Relaxed surfaces of Hg4Te3S (P-4m2)

Miller indices refer to the conventional cell with roughly a = 4.6 Å, c = 13.0 Å. A slab's termination, or an adsorbate's site, needn't be the most stable one. Unless it was free, the lattice is the bulk crystal's, which may come from another functional.

A (110) slab (16 Hg, 4 S and 12 Te atoms), relaxed in r2SCAN+rVV10:
32
Lattice="6.3935 0 0 0 12.639 0 0 0 27.047" pbc="T T F"
Hg 1.573 1.77 8.395
Te 6.237 9.417 8.503
Te 3.404 12.5 8.482
Te 6.131 3.667 8.577
Hg 1.762 7.638 8.68
S 3.396 6.028 9.148
Hg 1.584 11.012 10.136
Hg 4.725 1.751 10.192
Hg 4.908 7.776 10.423
Hg 1.453 4.762 10.554
Te 0.079 0.131 11.788
Te 3.101 9.359 11.905
S 0.055 6.403 12.02
Te 3.139 3.149 12.062
Hg 4.753 11.155 13.229
Hg 4.837 4.966 13.329
Hg 1.641 7.673 13.718
Hg 1.556 1.484 13.818
S 3.252 6.236 15.027
Te 6.336 9.49 14.985
Te 6.298 3.28 15.142
Te 3.275 12.508 15.259
Hg 4.649 7.877 16.493
Hg 1.711 4.863 16.624
Hg 4.78 1.627 16.911
Hg 1.528 10.888 16.855
S 0.199 6.611 17.899
Hg 4.959 5.001 18.367
Te 3.041 3.222 18.544
Te 2.934 8.972 18.47
Te 0.207 0.139 18.565
Hg 4.77 10.869 18.652

A (110) slab (24 Hg, 6 S and 18 Te atoms), relaxed in r2SCAN+rVV10:
48
Lattice="6.3935 0 0 0 12.639 0 0 0 33.4405" pbc="T T F"
Hg 1.583 1.786 8.417
Te 6.246 9.449 8.5
Te 3.409 12.511 8.516
Te 6.129 3.67 8.585
Hg 1.773 7.669 8.674
S 3.392 6.045 9.144
Hg 4.747 1.752 10.226
Hg 1.563 11.042 10.161
Hg 4.929 7.775 10.4
Hg 1.412 4.808 10.563
Te 0.073 0.133 11.839
Te 3.117 9.36 11.89
Te 3.152 3.217 12.043
S 0.065 6.456 12.044
Hg 4.795 5.065 13.342
Hg 4.774 11.109 13.277
Hg 1.766 7.695 13.747
Hg 1.596 1.563 13.793
Te 6.301 9.355 15.009
Te 6.331 3.389 15.093
S 3.242 6.216 15.167
Te 3.262 12.526 15.211
Hg 4.703 1.79 16.717
Hg 4.759 7.706 16.669
Hg 1.506 10.849 16.723
Hg 1.562 4.933 16.772
Te 0.066 0.113 18.229
S 0.045 6.423 18.274
Te 3.134 9.25 18.347
Te 3.104 3.284 18.432
Hg 4.793 11.076 19.648
Hg 4.963 4.944 19.693
Hg 1.599 7.574 20.098
Hg 1.577 1.53 20.164
S 3.262 6.183 21.397
Te 6.348 9.422 21.398
Te 6.314 3.279 21.551
Te 3.269 12.506 21.601
Hg 4.609 7.831 22.877
Hg 1.732 4.864 23.04
Hg 1.55 10.887 23.215
Hg 4.76 1.597 23.279
S 0.195 6.594 24.297
Hg 4.969 4.97 24.766
Te 0.212 0.128 24.924
Te 3.049 3.19 24.94
Te 2.932 8.969 24.855
Hg 4.779 10.853 25.023

A (113) slab (40 Hg, 10 S and 30 Te atoms), relaxed in r2SCAN+rVV10 with the first 30 atoms held:
80
Lattice="12.787 0 0 3.1967 15.8656 0 0 0 26.9931" pbc="T T F"
Hg 4.795 7.765 11.208
Hg 11.189 7.765 11.208
Te 6.393 5.47 11.473
Te 12.787 5.47 11.473
Hg 4.795 3.179 11.741
Hg 11.189 3.179 11.741
S 6.393 1.17 12.223
S 12.787 1.17 12.223
Hg 7.992 15.026 12.705
Hg 14.385 15.026 12.705
Te 3.197 12.735 12.973
Te 9.59 12.735 12.973
Hg 7.992 10.44 13.238
Hg 14.385 10.44 13.238
Te 3.197 8.136 13.497
Te 9.59 8.136 13.497
Hg 1.598 5.833 13.755
Hg 7.992 5.833 13.755
Te 3.197 3.537 14.02
Te 9.59 3.537 14.02
Hg 1.598 1.246 14.288
Hg 7.992 1.246 14.288
S 6.393 15.103 14.77
S 12.787 15.103 14.77
Hg 4.795 13.094 15.252
Hg 11.189 13.094 15.252
Te 6.393 10.803 15.52
Te 12.787 10.803 15.52
Hg 4.795 8.508 15.785
Hg 11.189 8.508 15.785
S 12.126 5.324 7.446
Te 0.245 0.515 7.592
Te 6.477 0.736 7.611
Hg 12.222 3.022 7.789
Te 9.753 11.969 8.122
Te 3.326 12.151 8.077
Hg 4.51 2.107 8.635
Te 3.441 7.527 8.713
Te 9.814 7.536 8.713
Hg 8.458 14.282 8.723
Hg 1.219 6 8.826
Hg 14.665 14.379 8.813
Hg 2.134 9.914 9.183
Hg 8.396 9.791 9.295
S 9.657 2.988 9.692
Hg 8.716 5.3 9.808
S 2.897 3.231 9.917
Hg 1.388 1.06 10.087
Hg 7.857 1.26 10.078
Hg 4.609 12.429 10.543
Te 6.353 14.694 10.459
Te 12.609 14.735 10.531
Hg 11.044 12.334 10.576
Te 12.788 10.113 10.947
Te 6.285 10.167 10.997
Te 6.383 6.147 16.048
Te 12.697 6.119 15.999
Hg 11.047 3.847 16.425
Hg 4.622 3.928 16.434
Te 12.631 1.493 16.48
Te 6.334 1.61 16.518
Hg 14.231 14.977 16.917
Hg 7.788 15.233 16.908
S 9.28 13.047 17.069
Hg 2.321 10.956 17.187
S 3.26 13.271 17.298
Hg 2.022 6.465 17.719
Hg 8.52 6.37 17.79
Hg 1.904 1.96 18.182
Hg 7.616 10.291 18.17
Hg 8.429 1.944 18.258
Te 3.429 8.73 18.287
Te 9.833 8.755 18.276
Hg 10.896 14.146 18.366
Te 3.286 4.227 18.862
Te 9.813 4.198 18.925
Hg 5.835 13.278 19.207
Te 12.868 15.51 19.39
Te 6.643 15.788 19.397
S 5.738 10.975 19.547

A (001) slab (8 Hg, 2 S and 6 Te atoms), relaxed in r2SCAN+rVV10 with the first 6 atoms held:
16
Lattice="6.3935 0 0 0 6.3935 0 0 0 26.899" pbc="T T F"
Te 3.197 0 11.411
Te 0 3.197 11.411
Hg 4.795 1.598 13.08
Hg 1.598 4.795 13.08
Te 0 0 14.759
Te 3.197 3.197 14.759
Hg 4.795 1.598 8.208
S 3.149 3.245 8.323
S 0.048 6.346 8.323
Hg 1.598 1.598 9.718
Hg 4.795 4.795 9.718
Hg 1.598 1.598 16.457
Hg 4.795 4.795 16.457
Te 3.455 0.258 18.192
Te 6.135 2.938 18.192
Hg 1.598 4.795 18.337

A (100) slab (12 Hg, 3 S and 9 Te atoms), relaxed in r2SCAN+rVV10 with the first 8 atoms held:
24
Lattice="4.5209 0 0 0 12.639 0 0 0 25.5622" pbc="T T F"
Te 0 0 11.651
Hg 2.26 1.679 11.651
S 0 6.319 11.651
Hg 2.26 7.629 11.651
Te 2.26 3.347 13.911
Hg 0 5.01 13.911
Te 2.26 9.292 13.911
Hg 0 10.96 13.911
Te 0 12.486 6.811
S 0 6.232 7.184
Hg 2.26 1.194 7.637
Hg 2.26 7.258 7.665
Hg 0 11.111 9.246
Te 2.26 3.324 9.39
Hg 0 5.014 9.423
Te 2.26 9.403 9.438
S 0 6.503 15.999
Te 0 0.046 16.164
Hg 2.26 1.792 16.326
Hg 2.26 7.864 16.342
Hg 0 4.627 17.641
Hg 0 10.54 17.902
Te 2.26 3.373 18.626
Te 2.26 9.175 18.778

A (001) slab (8 Hg, 2 S and 6 Te atoms), relaxed in r2SCAN+rVV10 with the first 6 atoms held:
16
Lattice="6.3935 0 0 0 6.3935 0 0 0 26.899" pbc="T T F"
S 0 0 11.771
S 3.197 3.197 11.771
Hg 1.598 1.598 13.08
Hg 4.795 4.795 13.08
Te 3.197 0 14.743
Te 0 3.197 14.743
Hg 4.795 4.795 8.591
Te 2.936 0.26 8.725
Te 0.26 2.936 8.725
Hg 4.795 1.598 10.429
Hg 1.598 4.795 10.429
Hg 4.795 1.598 16.432
Hg 1.598 4.795 16.432
Te 3.456 3.456 18.167
Te 6.135 6.135 18.167
Hg 1.598 1.598 18.305

A (113) slab (40 Hg, 10 S and 30 Te atoms), relaxed in r2SCAN+rVV10 with the first 30 atoms held:
80
Lattice="12.787 0 0 3.1967 15.8656 0 0 0 26.9931" pbc="T T F"
Hg 4.795 3.025 11.432
Hg 11.189 3.025 11.432
Te 6.393 0.734 11.7
Te 12.787 0.734 11.7
Hg 7.992 14.305 11.965
Hg 14.385 14.305 11.965
Te 3.197 12.001 12.223
Te 9.59 12.001 12.223
Hg 7.992 9.697 12.482
Hg 14.385 9.697 12.482
Te 3.197 7.402 12.747
Te 9.59 7.402 12.747
Hg 1.598 5.111 13.015
Hg 7.992 5.111 13.015
S 3.197 3.102 13.497
S 9.59 3.102 13.497
Hg 1.598 1.093 13.979
Hg 7.992 1.093 13.979
Te 6.393 14.667 14.247
Te 12.787 14.667 14.247
Hg 4.795 12.372 14.511
Hg 11.189 12.372 14.511
Te 6.393 10.069 14.77
Te 12.787 10.069 14.77
Hg 4.795 7.765 15.028
Hg 11.189 7.765 15.028
Te 6.393 5.47 15.293
Te 12.787 5.47 15.293
Hg 4.795 3.179 15.561
Hg 11.189 3.179 15.561
Te 12.375 0.489 7.018
Te 3.595 11.223 7.417
Te 9.848 11.258 7.437
Hg 15.515 13.773 7.573
S 3.217 6.985 8.433
Hg 7.967 12.805 8.449
S 9.591 6.642 8.506
Hg 8.842 8.945 8.521
Hg 2.139 9.238 8.661
Te 9.845 2.764 8.904
Te 3.42 2.781 8.968
Hg 1.198 1.166 9.096
Hg 1.993 5.077 9.453
Te 12.982 13.987 9.5
Hg 8.163 4.737 9.641
Te 6.207 14.294 9.725
Hg 4.796 11.803 9.925
Hg 11.233 11.909 9.944
Hg 8.576 0.582 9.96
Te 6.509 9.488 10.12
Te 12.694 9.432 10.242
Hg 11.201 7.021 10.413
Hg 4.799 7.311 10.393
S 12.783 5.052 10.99
S 6.232 5.167 11.087
S 6.332 1.095 15.974
S 12.705 1.107 15.954
Hg 7.989 14.915 16.599
Hg 14.434 14.91 16.568
Te 3.172 12.576 16.796
Te 9.603 12.611 16.808
Hg 2.181 5.576 17.038
Hg 14.406 10.141 17.071
Hg 7.969 10.226 17.088
Te 9.421 7.778 17.281
Hg 8.308 1.241 17.474
Hg 1.895 1.29 17.453
Te 3.375 8.057 17.485
Hg 7.579 5.084 17.9
Te 9.808 3.467 18.021
Te 3.471 3.412 18.093
Hg 5.427 12.943 18.366
Hg 11.87 13.046 18.368
S 6.383 15.224 18.525
S 12.865 15.281 18.544
Hg 11.186 9.243 18.577
Hg 5.879 8.324 19.418
Te 13.045 10.83 19.558
Te 6.785 10.865 19.579
Te 6.003 5.749 20.005

A (113) slab (20 Hg, 5 S and 15 Te atoms), relaxed in r2SCAN+rVV10 with the first 15 atoms held:
40
Lattice="6.3935 0 0 3.1967 15.8656 0 0 0 26.7283" pbc="T T F"
S 3.197 3.102 11.208
Hg 1.598 1.093 11.69
Te 6.393 14.667 11.958
Hg 4.795 12.372 12.223
Te 6.393 10.069 12.482
Hg 4.795 7.765 12.74
Te 6.393 5.47 13.005
Hg 4.795 3.179 13.273
S 6.393 1.17 13.755
Hg 7.992 15.026 14.237
Te 3.197 12.735 14.505
Hg 7.992 10.44 14.77
Te 3.197 8.136 15.028
Hg 1.598 5.833 15.287
Te 3.197 3.537 15.552
Te 6.741 13.951 7.102
Te 6.775 9.474 7.513
Hg 4.906 15.537 8.103
Hg 5.337 11.721 8.168
S 6.564 5.071 8.607
Hg 5.504 7.378 8.691
Te 6.244 1.018 9.384
Hg 4.88 3.897 9.739
Hg 8.005 14.427 9.692
Te 3.227 12.085 9.874
Hg 7.843 9.822 10.132
Te 3.276 7.566 10.323
Hg 1.694 5.32 10.83
Hg 1.446 1.377 16.061
S 6.232 15.114 16.099
Hg 4.962 12.844 16.788
Te 6.541 10.669 17.134
Hg 5.365 3.892 17.344
Hg 4.842 8.336 17.541
Hg 8.153 15.156 17.634
Te 6.687 6.228 17.742
Te 6.401 1.547 18.396
S 3.353 13.543 18.69
Hg 2.831 11.207 18.931
Te 2.92 8.642 19.467

A (113) slab (40 Hg, 10 S and 30 Te atoms), relaxed in r2SCAN+rVV10 with the first 30 atoms held:
80
Lattice="6.3935 0 0 0 31.7312 0 0 0 26.9931" pbc="T T F"
Hg 4.795 7.765 11.208
Hg 1.598 23.631 11.208
Te 0 5.47 11.473
Te 3.197 21.335 11.473
Hg 4.795 3.179 11.741
Hg 1.598 19.044 11.741
S 0 1.17 12.223
S 3.197 17.035 12.223
Hg 1.598 15.026 12.705
Hg 4.795 30.892 12.705
Te 3.197 12.735 12.973
Te 0 28.601 12.973
Hg 1.598 10.44 13.238
Hg 4.795 26.305 13.238
Te 3.197 8.136 13.497
Te 0 24.002 13.497
Hg 1.598 5.833 13.755
Hg 4.795 21.698 13.755
Te 3.197 3.537 14.02
Te 0 19.403 14.02
Hg 1.598 1.246 14.288
Hg 4.795 17.112 14.288
S 0 15.103 14.77
S 3.197 30.968 14.77
Hg 4.795 13.094 15.252
Hg 1.598 28.959 15.252
Te 0 10.803 15.52
Te 3.197 26.668 15.52
Hg 4.795 8.508 15.785
Hg 1.598 24.373 15.785
S 0.037 4.742 7.14
Te 3.23 16.562 7.505
Te 6.171 0.91 7.592
Te 3.436 11.996 8.034
Te 0.102 27.962 8.144
Hg 4.782 3.627 8.386
Hg 1.306 17.96 8.566
Te 0.34 23.497 8.638
Te 3.487 7.466 8.7
Hg 1.945 14.147 8.662
Hg 5.198 30.378 8.706
Hg 1.386 5.71 8.901
Hg 2.113 9.769 9.183
Hg 5.249 25.812 9.29
Hg 1.472 1.274 9.643
Hg 5.292 21.559 9.742
S 6.064 18.982 9.919
S 2.985 3.279 9.957
Hg 4.424 16.681 10.04
Te 6.321 14.651 10.426
Hg 1.491 28.43 10.501
Te 3.073 30.703 10.507
Hg 4.573 12.277 10.591
Te -0.001 10.122 10.923
Te 3.115 26.026 11.009
Te 3.115 21.978 15.984
Te -0.001 6.15 16.071
Hg 4.573 3.996 16.402
Te 3.073 17.3 16.487
Hg 1.491 19.574 16.492
Te 6.321 1.622 16.567
S 2.985 12.993 17.037
Hg 4.424 31.323 16.953
S 6.064 29.022 17.075
Hg 5.292 26.445 17.251
Hg 1.472 14.998 17.35
Hg 5.249 22.192 17.703
Hg 2.113 6.503 17.81
Hg 1.386 10.562 18.092
Hg 1.945 2.125 18.331
Te 3.487 8.806 18.293
Hg 5.198 17.626 18.287
Te 0.34 24.507 18.355
Hg 1.306 30.043 18.427
Hg 4.782 12.646 18.607
Te 0.102 20.042 18.849
Te 3.436 4.276 18.959
Te 6.171 15.362 19.401
Te 3.23 31.442 19.488
S 0.037 11.531 19.853
